Relaxed structures from a DFT study of La in place of Hf at the 180° domain wall on (010) in polar orthorhombic (Pca21) HfO2

They can include metastable forms and reference structures, such as a clean host or a free molecule. Learned potentials proposed many of the starting structures, and made any amorphous part.

The defect with the wall at one place (Hf143LaO288, charge -1), relaxed in r2SCAN+rVV10:
432
Lattice="10.0866 5.2312 0 0 10.4624 0 -0.0006 0.0002 45.3435" pbc="T T T"
O 1.239 1.065 0.008
O 1.257 3.764 0.012
O 6.3 3.764 0.012
O 3.779 4.082 0.015
O 1.239 6.296 0.008
O 6.283 6.296 0.008
O 3.761 6.782 0.007
O 8.805 6.781 0.007
O 1.257 8.995 0.012
O 6.301 8.995 0.013
O 3.78 9.313 0.015
O 8.823 9.313 0.016
O 6.283 11.527 0.008
O 3.761 12.013 0.007
O 8.805 12.013 0.007
O 8.823 14.544 0.016
Hf 0.061 2.526 1.215
Hf 2.583 5.322 1.216
Hf 7.626 5.322 1.216
Hf 0.061 7.757 1.216
Hf 5.104 7.757 1.215
Hf 2.583 10.553 1.216
Hf 7.627 10.553 1.216
Hf 5.104 12.989 1.216
O 1.787 1.891 2.24
O 4.308 5.958 2.241
O 9.351 5.958 2.241
O 1.787 7.122 2.24
O 6.83 7.122 2.24
O 4.308 11.19 2.241
O 9.351 11.19 2.241
O 6.83 12.353 2.24
O 4.241 3.375 2.832
O 1.719 4.474 2.832
O 6.763 4.474 2.833
O 4.241 8.606 2.833
O 9.285 8.606 2.833
O 1.719 9.706 2.832
O 6.763 9.706 2.833
O 9.285 13.837 2.833
Hf 2.51 2.767 3.882
Hf 5.032 5.082 3.883
Hf 2.51 7.998 3.882
Hf 7.554 7.998 3.882
Hf 5.032 10.313 3.883
Hf 10.075 10.313 3.883
Hf 7.554 13.229 3.882
Hf 10.075 15.544 3.883
O 1.265 1.201 4.87
O 1.265 6.432 4.87
O 6.308 6.432 4.871
O 3.787 6.648 4.871
O 8.83 6.648 4.871
O 6.308 11.663 4.871
O 3.787 11.88 4.871
O 8.83 11.879 4.871
O 1.266 3.824 5.243
O 6.309 3.824 5.243
O 3.787 4.024 5.243
O 1.266 9.056 5.243
O 6.309 9.055 5.243
O 3.787 9.256 5.243
O 8.831 9.256 5.243
O 8.831 14.487 5.243
Hf 0.004 2.454 6.228
Hf 2.526 5.394 6.228
Hf 7.569 5.394 6.228
Hf 0.004 7.686 6.228
Hf 5.048 7.686 6.228
Hf 2.526 10.626 6.228
Hf 7.569 10.626 6.228
Hf 5.048 12.917 6.228
O 1.82 1.92 7.216
O 4.342 5.929 7.216
O 9.385 5.929 7.216
O 1.82 7.151 7.216
O 6.863 7.151 7.217
O 4.342 11.161 7.216
O 9.385 11.161 7.216
O 6.863 12.382 7.217
O 4.342 3.315 7.916
O 1.82 4.534 7.915
O 6.864 4.534 7.916
O 4.342 8.546 7.916
O 9.386 8.546 7.916
O 1.82 9.766 7.915
O 6.864 9.766 7.916
O 9.385 13.777 7.916
Hf 2.528 2.779 8.906
Hf 0.007 5.07 8.906
Hf 5.05 5.071 8.906
Hf 2.528 8.01 8.906
Hf 7.572 8.01 8.906
Hf 0.007 10.302 8.906
Hf 5.05 10.302 8.906
Hf 7.572 13.241 8.906
O 1.271 1.209 9.889
O 1.271 6.44 9.889
O 6.314 6.44 9.89
O 3.792 6.641 9.889
O 8.835 6.641 9.889
O 6.314 11.671 9.89
O 3.792 11.872 9.889
O 8.835 11.872 9.889
O 1.268 3.817 10.261
O 6.312 3.817 10.262
O 3.79 4.032 10.261
O 1.268 9.048 10.261
O 6.312 9.048 10.262
O 3.79 9.264 10.261
O 8.833 9.263 10.261
O 8.833 14.495 10.261
Hf 2.516 5.383 11.251
Hf 7.56 5.383 11.252
Hf 5.038 7.697 11.251
Hf 10.081 7.697 11.251
Hf 2.517 10.614 11.251
Hf 7.56 10.614 11.252
Hf 5.038 12.928 11.251
Hf 10.081 12.928 11.251
O 1.728 1.861 12.299
O 4.249 5.99 12.3
O 9.293 5.989 12.299
O 1.728 7.092 12.299
O 6.77 7.091 12.301
O 4.249 11.221 12.3
O 9.293 11.22 12.299
O 6.771 12.322 12.3
O 4.318 3.344 12.892
O 1.796 4.506 12.892
O 6.84 4.506 12.893
O 4.318 8.576 12.891
O 9.36 8.575 12.892
O 1.796 9.738 12.892
O 6.84 9.738 12.893
O 9.36 13.806 12.891
Hf 2.594 2.706 13.917
Hf 0.07 5.142 13.919
Hf 5.114 5.143 13.919
Hf 2.594 7.937 13.917
Hf 7.636 7.936 13.918
Hf 0.071 10.373 13.918
Hf 5.114 10.374 13.919
Hf 7.636 13.168 13.918
O 1.272 1.149 15.118
O 1.25 3.681 15.124
O 6.293 3.68 15.125
O 3.772 4.167 15.125
O 1.273 6.38 15.117
O 6.315 6.379 15.122
O 3.795 6.699 15.115
O 8.838 6.697 15.116
O 1.25 8.912 15.123
O 6.293 8.911 15.125
O 3.773 9.397 15.126
O 8.815 9.396 15.126
O 6.315 11.61 15.121
O 3.795 11.93 15.115
O 8.838 11.928 15.114
O 8.815 14.627 15.125
Hf 4.962 2.704 16.349
Hf 2.44 5.141 16.349
Hf 10.006 7.935 16.347
Hf 2.439 10.372 16.349
Hf 10.006 13.166 16.347
Hf 7.484 5.138 16.35
Hf 4.962 7.935 16.35
Hf 7.483 10.37 16.35
O 3.239 3.34 17.355
O 0.719 4.501 17.357
O 5.764 4.501 17.361
O 3.24 8.572 17.356
O 8.284 8.571 17.36
O 0.716 9.734 17.355
O 5.763 9.733 17.359
O 8.284 13.801 17.357
O 0.809 1.847 17.939
O 3.336 5.994 17.94
O 8.372 5.993 17.945
O 0.812 7.077 17.937
O 5.852 7.082 17.947
O 3.332 11.226 17.941
O 8.373 11.225 17.943
O 5.851 12.312 17.945
Hf 0.011 0.147 19.014
Hf 2.532 2.462 19.012
Hf 0.01 5.381 19.012
Hf 5.057 5.382 19.017
Hf 2.535 7.692 19.013
Hf 7.577 7.691 19.016
Hf 5.054 10.613 19.015
Hf 7.575 12.925 19.015
O 1.251 3.813 19.983
O 6.295 3.814 19.991
O 3.774 4.031 19.981
O 1.254 9.043 19.974
O 6.296 9.044 19.987
O 3.775 9.262 19.983
O 8.816 9.259 19.986
O 8.814 14.49 19.981
O 1.266 1.211 20.35
O 1.266 6.437 20.351
O 6.308 6.44 20.367
O 3.787 6.634 20.359
O 8.828 6.63 20.364
O 6.307 11.67 20.362
O 3.786 11.867 20.357
O 8.829 11.864 20.358
Hf 5.04 2.779 21.359
Hf 2.517 5.062 21.352
Hf 7.566 5.063 21.368
Hf -0.001 8.013 21.355
Hf 5.043 8.01 21.359
Hf 10.083 8.007 21.357
Hf 2.514 10.3 21.358
Hf 7.564 10.293 21.359
O 3.214 3.299 22.314
O 0.693 4.535 22.324
O 5.741 4.539 22.335
O 3.213 8.533 22.311
O 8.256 8.53 22.331
O 0.666 9.791 22.289
O 5.742 9.771 22.329
O 8.258 13.76 22.325
O 0.71 1.916 23.03
O 3.245 5.91 23.034
O 0.721 7.13 23.016
O 3.24 11.152 23.038
O 8.276 11.156 23.039
O 5.758 12.383 23.04
O 8.262 5.92 23.059
O 5.745 7.158 23.052
Hf 0.025 0.16 24.044
Hf 2.538 2.448 24.035
Hf 0.016 5.401 24.035
Hf 5.058 5.399 24.047
Hf 2.558 7.665 24.022
Hf 5.074 10.634 24.041
Hf 7.58 12.904 24.042
Hf 7.581 7.678 24.055
O 1.299 9.066 24.843
O 6.312 3.839 25.001
O 1.277 3.858 24.981
O 3.79 4.003 24.987
O 6.324 9.079 25.006
O 3.821 9.222 24.98
O 8.831 9.24 24.984
O 8.839 14.44 24.986
O 1.3 1.244 25.358
O 1.286 6.473 25.385
O 6.312 6.472 25.411
O 3.799 6.609 25.411
O 8.85 6.608 25.421
O 6.324 11.695 25.405
O 8.835 11.841 25.398
O 3.814 11.859 25.382
Hf 0.045 8.008 26.326
Hf 2.572 10.292 26.331
Hf 0.018 2.815 26.359
Hf 5.042 2.791 26.387
Hf 2.536 5.063 26.381
Hf 7.549 5.051 26.364
Hf 5.046 8.024 26.391
Hf 7.581 10.292 26.386
O 0.769 9.759 27.064
O 0.672 4.625 27.305
O 5.703 4.557 27.333
O 3.209 8.532 27.344
O 3.235 3.319 27.355
O 8.27 8.558 27.369
O 5.739 9.792 27.354
O 8.345 13.84 27.428
O 0.789 2.07 28.011
O 3.185 5.9 28.103
O 7.966 5.993 28.06
O 0.683 7.222 28.104
O 5.612 7.222 28.145
O 3.2 11.144 28.079
O 8.249 11.179 28.084
O 5.736 12.401 28.086
La 10.065 5.296 28.988
Hf 2.528 2.463 29.082
Hf 0 5.404 29.062
Hf 5.043 5.406 29.069
Hf 2.541 7.661 29.078
Hf 7.522 7.702 29.09
Hf 5.043 10.641 29.076
Hf 7.566 12.904 29.097
O 1.249 3.867 30.02
O 6.261 3.854 30.032
O 3.769 4.012 30.05
O 3.788 9.241 30.039
O 8.822 9.242 30.042
O 6.292 9.099 30.06
O 1.337 8.94 30.2
O 8.715 14.34 30.191
O 1.242 6.418 30.44
O 3.812 11.842 30.433
O 6.257 6.464 30.465
O 3.76 6.618 30.468
O 8.729 6.674 30.521
O 6.312 11.701 30.454
O 8.825 11.811 30.463
O 1.331 1.335 30.563
Hf 5.031 2.784 31.411
Hf 2.508 5.061 31.409
Hf 7.529 5.066 31.443
Hf 5.031 8.023 31.42
Hf 10.084 8.011 31.402
Hf 2.512 10.292 31.421
Hf 7.571 10.29 31.422
Hf 10.063 13.208 31.457
O 3.2 3.296 32.4
O 0.689 4.537 32.411
O 5.709 4.539 32.41
O 3.24 8.548 32.439
O 8.245 8.561 32.429
O 0.672 9.782 32.418
O 5.731 9.781 32.409
O 8.254 13.784 32.497
O 3.199 5.916 33.133
O 5.721 7.16 33.133
O 3.191 11.15 33.137
O 8.257 11.159 33.136
O 5.718 12.391 33.133
O 0.637 1.947 33.166
O 8.22 5.915 33.158
O 0.698 7.147 33.152
Hf 2.493 2.446 34.093
Hf 5.025 5.404 34.105
Hf 10.061 5.401 34.104
Hf 2.518 7.676 34.109
Hf 7.553 7.681 34.103
Hf 5.023 10.633 34.098
Hf 10.075 10.622 34.107
Hf 7.544 12.902 34.129
O 1.248 3.841 35.088
O 6.287 3.842 35.086
O 3.766 4.008 35.079
O 1.251 9.067 35.083
O 6.292 9.072 35.082
O 3.774 9.241 35.092
O 8.815 9.238 35.09
O 8.815 14.473 35.111
O 1.236 1.218 35.49
O 1.241 6.45 35.494
O 6.279 6.455 35.489
O 3.763 6.624 35.487
O 8.798 6.628 35.498
O 6.272 11.676 35.494
O 8.807 11.849 35.496
O 3.754 11.86 35.48
Hf 5.021 2.781 36.437
Hf 2.507 5.061 36.438
Hf 7.547 5.066 36.442
Hf 5.032 8.016 36.439
Hf 10.072 8.01 36.438
Hf 2.506 10.295 36.435
Hf 7.55 10.291 36.441
Hf 10.074 13.246 36.439
O 3.203 3.309 37.437
O 0.685 4.532 37.441
O 5.722 4.533 37.439
O 3.207 8.54 37.439
O 8.249 8.541 37.441
O 0.689 9.763 37.442
O 5.73 9.762 37.442
O 8.248 13.772 37.445
O 3.191 5.919 38.149
O 3.194 11.152 38.147
O 5.711 12.388 38.149
O 0.669 1.923 38.151
O 8.234 5.918 38.154
O 0.668 7.156 38.153
O 5.715 7.155 38.15
O 8.232 11.148 38.153
Hf 2.493 2.449 39.119
Hf 5.015 5.395 39.119
Hf 10.059 5.393 39.12
Hf 2.494 7.681 39.118
Hf 7.538 7.681 39.121
Hf 5.015 10.626 39.119
Hf 10.058 10.625 39.119
Hf 7.536 12.911 39.12
O 1.239 3.823 40.117
O 6.282 3.825 40.117
O 3.76 4.019 40.116
O 1.24 9.055 40.118
O 6.282 9.055 40.118
O 3.761 9.252 40.117
O 8.804 9.25 40.118
O 8.804 14.482 40.119
O 1.229 1.196 40.49
O 1.228 6.427 40.492
O 6.272 6.429 40.492
O 3.75 6.647 40.49
O 8.794 6.646 40.493
O 6.27 11.659 40.492
O 3.749 11.878 40.49
O 8.793 11.877 40.492
Hf 5.032 2.765 41.463
Hf 2.51 5.079 41.464
Hf 7.554 5.079 41.465
Hf 5.032 7.997 41.464
Hf 10.076 7.996 41.464
Hf 2.51 10.309 41.464
Hf 7.554 10.31 41.464
Hf 10.075 13.227 41.464
O 3.309 3.378 42.532
O 0.788 4.465 42.533
O 5.83 4.465 42.532
O 3.309 8.609 42.532
O 8.353 8.61 42.533
O 0.788 9.696 42.533
O 5.831 9.696 42.533
O 8.353 13.841 42.533
O 0.703 1.887 43.117
O 3.224 5.956 43.118
O 8.267 5.956 43.119
O 0.703 7.118 43.118
O 5.746 7.119 43.118
O 3.225 11.187 43.118
O 8.267 11.187 43.119
O 5.746 12.35 43.117
Hf 2.425 2.524 44.129
Hf 4.948 5.321 44.129
Hf 9.991 5.32 44.13
Hf 2.425 7.755 44.128
Hf 7.468 7.755 44.129
Hf 4.948 10.552 44.129
Hf 9.991 10.552 44.13
Hf 7.468 12.986 44.129

The defect with the wall at one place (Hf143LaO288, charge -1), relaxed in r2SCAN+rVV10:
432
Lattice="10.0866 5.2312 0 0 10.4624 0 -0.0006 0.0002 45.3435" pbc="T T T"
Hf 0.03 2.528 1.213
Hf 2.553 5.324 1.215
Hf 7.596 5.322 1.214
Hf 0.03 7.759 1.213
Hf 5.074 7.759 1.216
Hf 2.551 10.555 1.215
Hf 7.596 10.553 1.214
Hf 5.075 12.99 1.216
O 1.753 1.892 2.223
O 4.274 5.961 2.225
O 9.32 5.96 2.22
O 1.752 7.122 2.226
O 6.797 7.12 2.222
O 4.272 11.193 2.227
O 9.317 11.193 2.222
O 6.797 12.352 2.221
O 4.186 3.381 2.811
O 1.663 4.468 2.809
O 6.704 4.467 2.806
O 4.184 8.612 2.813
O 9.224 8.617 2.803
O 1.664 9.7 2.81
O 6.7 9.699 2.806
O 9.227 13.847 2.804
Hf 2.462 2.768 3.881
Hf 4.982 5.081 3.881
Hf 2.46 8.002 3.881
Hf 7.502 8.002 3.878
Hf 4.979 10.312 3.882
Hf 10.027 10.313 3.877
Hf 7.504 13.232 3.877
Hf 10.026 15.547 3.879
O 1.223 1.203 4.846
O 6.262 6.431 4.849
O 8.783 6.651 4.84
O 6.262 11.663 4.846
O 8.785 11.881 4.848
O 1.22 6.435 4.851
O 3.74 6.649 4.852
O 3.741 11.879 4.856
O 1.208 3.829 5.224
O 6.251 3.827 5.223
O 3.73 4.024 5.228
O 1.209 9.064 5.23
O 6.25 9.059 5.225
O 3.729 9.254 5.233
O 8.771 9.256 5.216
O 8.771 14.482 5.216
Hf 2.472 5.401 6.224
Hf 7.522 5.394 6.223
Hf 4.993 7.684 6.224
Hf 10.038 7.681 6.22
Hf 2.47 10.631 6.233
Hf 7.52 10.631 6.218
Hf 4.996 12.915 6.224
Hf 10.04 12.918 6.223
O 1.778 1.933 7.19
O 4.294 5.923 7.194
O 9.371 5.901 7.154
O 1.78 7.165 7.197
O 6.823 7.16 7.176
O 4.295 11.156 7.201
O 9.343 11.159 7.189
O 6.823 12.395 7.179
O 4.278 3.311 7.906
O 1.76 4.538 7.904
O 6.796 4.542 7.903
O 4.29 8.536 7.918
O 9.315 8.563 7.881
O 1.774 9.774 7.926
O 6.79 9.784 7.898
O 9.326 13.777 7.896
Hf 2.455 2.789 8.906
Hf 4.962 5.061 8.906
Hf 2.454 8.017 8.92
Hf 7.478 8.029 8.886
Hf 4.977 10.295 8.913
Hf 10.02 10.293 8.899
Hf 7.498 13.246 8.9
Hf 10.01 15.534 8.91
O 8.736 6.627 9.706
O 1.204 6.454 9.849
O 6.215 6.472 9.845
O 8.758 11.835 9.846
O 1.196 1.254 9.852
O 3.711 6.615 9.871
O 6.245 11.691 9.852
O 3.723 11.855 9.866
O 6.222 3.836 10.248
O 8.75 9.221 10.249
O 8.736 14.448 10.226
O 1.201 3.852 10.262
O 3.711 3.999 10.271
O 1.186 9.085 10.287
O 6.237 9.084 10.276
O 3.724 9.223 10.277
Hf 7.463 5.402 11.195
Hf 9.99 7.688 11.189
Hf 2.487 10.644 11.229
Hf 7.499 10.631 11.245
Hf 10.017 12.876 11.224
Hf 2.455 5.402 11.251
Hf 4.989 7.67 11.255
Hf 4.994 12.903 11.251
O 9.266 5.938 11.927
O 4.297 5.901 12.219
O 1.766 7.136 12.235
O 6.825 7.16 12.208
O 4.334 11.138 12.197
O 9.363 11.066 12.17
O 6.802 12.375 12.219
O 1.691 1.855 12.292
O 1.786 4.514 12.949
O 6.838 4.551 12.945
O 2.074 9.703 12.927
O 9.249 13.623 12.876
O 4.299 3.293 12.951
O 4.424 8.47 13.01
O 9.352 8.471 12.969
O 6.85 9.793 12.966
La 10.057 15.629 13.848
Hf 4.994 5.053 13.941
Hf 7.493 8.031 13.942
Hf 4.992 10.287 13.933
Hf 10.034 10.289 13.927
Hf 7.508 13.231 13.946
Hf 2.469 2.789 13.962
Hf 2.513 7.992 13.954
O 1.213 6.452 14.906
O 6.247 6.452 14.904
O 3.744 6.594 14.924
O 6.266 11.681 14.913
O 3.774 11.84 14.896
O 8.785 11.826 14.884
O 1.319 1.353 15.055
O 8.699 6.752 15.062
O 1.21 3.882 15.329
O 6.223 3.852 15.298
O 3.723 3.993 15.318
O 6.275 9.076 15.332
O 3.778 9.23 15.33
O 8.792 9.275 15.305
O 1.306 9.02 15.384
O 8.705 14.36 15.426
Hf 2.464 5.404 16.286
Hf 7.525 5.401 16.285
Hf 5.005 7.671 16.284
Hf 10.058 7.717 16.321
Hf 2.505 10.627 16.306
Hf 7.527 10.632 16.272
Hf 5.004 12.91 16.274
Hf 10.038 12.915 16.266
O 4.305 5.913 17.273
O 9.364 5.91 17.282
O 1.791 7.134 17.293
O 6.797 7.146 17.303
O 4.325 11.154 17.274
O 9.347 11.158 17.275
O 6.835 12.398 17.264
O 1.781 1.909 17.361
O 4.319 3.303 17.997
O 1.779 4.536 18
O 6.845 4.544 18.002
O 4.315 8.533 17.998
O 9.339 8.547 18.017
O 1.816 9.778 18.023
O 6.837 9.779 17.998
O 9.398 13.747 18.03
Hf 2.491 2.791 18.992
Hf 5.012 5.061 18.961
Hf 2.483 8.014 18.967
Hf 7.518 8.018 18.973
Hf 5.01 10.29 18.969
Hf 10.047 10.303 18.971
Hf 7.543 13.248 18.957
Hf 10.062 15.525 18.968
O 3.744 6.622 19.946
O 8.784 6.627 19.947
O 6.27 11.687 19.943
O 1.22 1.221 19.975
O 1.221 6.456 19.954
O 6.262 6.453 19.956
O 3.749 11.852 19.951
O 8.787 11.853 19.952
O 6.282 3.834 20.344
O 1.23 3.845 20.36
O 3.763 4.018 20.358
O 1.238 9.066 20.363
O 6.272 9.07 20.352
O 3.757 9.238 20.354
O 8.795 9.244 20.359
O 8.8 14.475 20.355
Hf 2.486 5.403 21.304
Hf 7.53 5.399 21.299
Hf 5.004 7.678 21.303
Hf 10.048 7.679 21.303
Hf 2.489 10.628 21.306
Hf 7.529 10.633 21.302
Hf 5.015 12.913 21.3
Hf 10.05 12.915 21.301
O 1.789 1.922 22.309
O 4.306 5.932 22.306
O 9.348 5.931 22.306
O 1.787 7.153 22.306
O 6.83 7.154 22.303
O 4.315 11.161 22.303
O 9.351 11.162 22.305
O 6.833 12.385 22.301
O 4.326 3.307 23.013
O 1.804 4.546 23.017
O 6.843 4.543 23.011
O 4.323 8.539 23.015
O 9.369 8.538 23.018
O 1.803 9.777 23.019
O 6.846 9.775 23.014
O 9.368 13.771 23.015
Hf 2.501 2.783 23.984
Hf 5.022 5.068 23.982
Hf 2.499 8.013 23.985
Hf 7.543 8.013 23.981
Hf 5.022 10.299 23.983
Hf 10.065 10.3 23.983
Hf 7.544 13.245 23.982
Hf 10.065 15.533 23.983
O 1.233 1.212 24.983
O 1.233 6.444 24.983
O 6.276 6.443 24.981
O 3.755 6.639 24.982
O 8.798 6.64 24.983
O 6.277 11.675 24.98
O 3.755 11.87 24.981
O 8.798 11.871 24.982
O 1.244 3.817 25.357
O 6.288 3.816 25.355
O 3.767 4.035 25.356
O 1.243 9.048 25.357
O 6.287 9.047 25.355
O 3.765 9.266 25.356
O 8.809 9.267 25.356
O 8.808 14.498 25.355
Hf 2.483 5.384 26.328
Hf 7.527 5.385 26.328
Hf 5.005 7.698 26.328
Hf 10.048 7.699 26.328
Hf 2.483 10.616 26.328
Hf 7.527 10.616 26.328
Hf 5.005 12.929 26.327
Hf 10.048 12.929 26.328
O 1.684 1.853 27.398
O 4.205 5.999 27.398
O 9.249 5.999 27.398
O 1.684 7.084 27.398
O 6.727 7.084 27.397
O 4.206 11.23 27.397
O 9.248 11.23 27.398
O 6.727 12.316 27.397
O 4.291 3.345 27.982
O 1.77 4.507 27.983
O 6.813 4.507 27.982
O 4.291 8.576 27.983
O 9.334 8.577 27.983
O 1.77 9.738 27.983
O 6.813 9.738 27.982
O 9.335 13.808 27.982
Hf 2.568 2.709 28.993
Hf 0.046 5.143 28.994
Hf 5.09 5.143 28.993
Hf 2.568 7.94 28.993
Hf 7.611 7.94 28.993
Hf 0.046 10.375 28.993
Hf 5.089 10.374 28.993
Hf 7.612 13.171 28.992
O 1.218 1.152 30.222
O 1.234 3.683 30.215
O 6.277 3.682 30.215
O 3.756 4.168 30.216
O 1.218 6.382 30.222
O 6.262 6.382 30.221
O 3.74 6.699 30.221
O 8.784 6.7 30.22
O 1.234 8.914 30.216
O 6.277 8.914 30.215
O 3.756 9.399 30.216
O 8.799 9.399 30.216
O 6.262 11.613 30.221
O 3.74 11.931 30.219
O 8.784 11.931 30.219
O 8.799 14.631 30.216
Hf 4.934 2.707 31.423
Hf 2.412 5.143 31.424
Hf 7.455 5.143 31.423
Hf 4.933 7.939 31.423
Hf 9.977 7.939 31.423
Hf 2.411 10.374 31.424
Hf 7.454 10.374 31.424
Hf 9.977 13.17 31.423
O 3.208 3.342 32.448
O 0.686 4.507 32.449
O 5.729 4.507 32.449
O 3.208 8.574 32.448
O 8.251 8.574 32.448
O 0.686 9.738 32.449
O 5.729 9.738 32.449
O 8.251 13.804 32.448
O 0.752 1.86 33.041
O 3.274 5.99 33.041
O 8.317 5.99 33.041
O 0.752 7.091 33.041
O 5.795 7.091 33.041
O 3.274 11.221 33.041
O 8.317 11.221 33.041
O 5.795 12.322 33.041
Hf 2.483 2.467 34.09
Hf 5.005 5.383 34.09
Hf 10.048 5.383 34.09
Hf 2.483 7.698 34.09
Hf 7.527 7.698 34.09
Hf 5.005 10.614 34.09
Hf 10.048 10.614 34.09
Hf 7.527 12.929 34.09
O 1.207 3.817 35.079
O 6.25 3.817 35.079
O 3.729 4.033 35.079
O 1.207 9.048 35.079
O 6.25 9.048 35.079
O 3.729 9.264 35.079
O 8.772 9.264 35.079
O 8.772 14.495 35.079
O 1.206 1.209 35.451
O 1.206 6.441 35.451
O 6.25 6.44 35.451
O 3.728 6.641 35.451
O 8.771 6.64 35.451
O 6.249 11.672 35.451
O 3.728 11.872 35.451
O 8.771 11.872 35.451
Hf 4.989 2.779 36.436
Hf 2.468 5.07 36.436
Hf 7.511 5.071 36.436
Hf 4.989 8.011 36.436
Hf 10.032 8.011 36.436
Hf 2.468 10.302 36.436
Hf 7.511 10.302 36.436
Hf 10.032 13.242 36.436
O 3.173 3.314 37.425
O 0.652 4.536 37.425
O 5.695 4.536 37.425
O 3.174 8.546 37.425
O 8.217 8.546 37.425
O 0.652 9.767 37.425
O 5.695 9.767 37.425
O 8.217 13.777 37.425
O 0.651 1.919 38.124
O 3.172 5.931 38.125
O 8.216 5.931 38.124
O 0.651 7.151 38.124
O 5.694 7.15 38.124
O 3.172 11.162 38.125
O 8.216 11.162 38.124
O 5.694 12.382 38.125
Hf 2.465 2.456 39.115
Hf 4.987 5.395 39.114
Hf 10.03 5.395 39.114
Hf 2.465 7.687 39.115
Hf 7.508 7.687 39.114
Hf 4.986 10.626 39.114
Hf 10.03 10.626 39.114
Hf 7.508 12.918 39.114
O 1.201 3.824 40.098
O 6.244 3.825 40.098
O 3.723 4.025 40.099
O 1.201 9.056 40.099
O 6.244 9.056 40.098
O 3.723 9.257 40.099
O 8.766 9.257 40.097
O 8.766 14.488 40.098
O 1.203 1.201 40.47
O 1.203 6.433 40.47
O 6.246 6.433 40.47
O 3.725 6.649 40.471
O 8.768 6.648 40.47
O 6.246 11.664 40.471
O 3.724 11.88 40.471
O 8.768 11.879 40.47
Hf 4.999 2.768 41.46
Hf 2.477 5.082 41.461
Hf 7.52 5.082 41.46
Hf 4.999 7.999 41.46
Hf 10.041 7.999 41.46
Hf 2.477 10.313 41.46
Hf 7.52 10.313 41.46
Hf 10.041 13.23 41.46
O 3.266 3.374 42.509
O 0.743 4.477 42.508
O 5.787 4.476 42.509
O 3.266 8.606 42.51
O 8.308 8.605 42.508
O 0.744 9.707 42.508
O 5.788 9.707 42.509
O 8.308 13.836 42.508
O 0.676 1.892 43.101
O 3.196 5.959 43.102
O 8.241 5.959 43.1
O 0.676 7.123 43.102
O 5.718 7.122 43.101
O 3.197 11.19 43.102
O 8.241 11.19 43.1
O 5.718 12.353 43.101
Hf 2.4 2.528 44.128
Hf 4.922 5.322 44.127
Hf 9.965 5.323 44.127
Hf 2.4 7.76 44.128
Hf 7.442 7.759 44.127
Hf 4.921 10.553 44.127
Hf 9.965 10.554 44.127
Hf 7.442 12.99 44.127
O 1.221 1.068 45.333
O 1.203 3.767 45.327
O 6.246 3.766 45.327
O 3.725 4.085 45.33
O 1.221 6.299 45.334
O 6.264 6.298 45.334
O 3.743 6.784 45.335
O 8.786 6.783 45.332
O 1.204 8.999 45.329
O 6.246 8.996 45.328
O 3.725 9.316 45.332
O 8.767 9.315 45.326
O 6.264 11.528 45.333
O 3.743 12.015 45.335
O 8.786 12.014 45.333
O 8.768 14.546 45.326
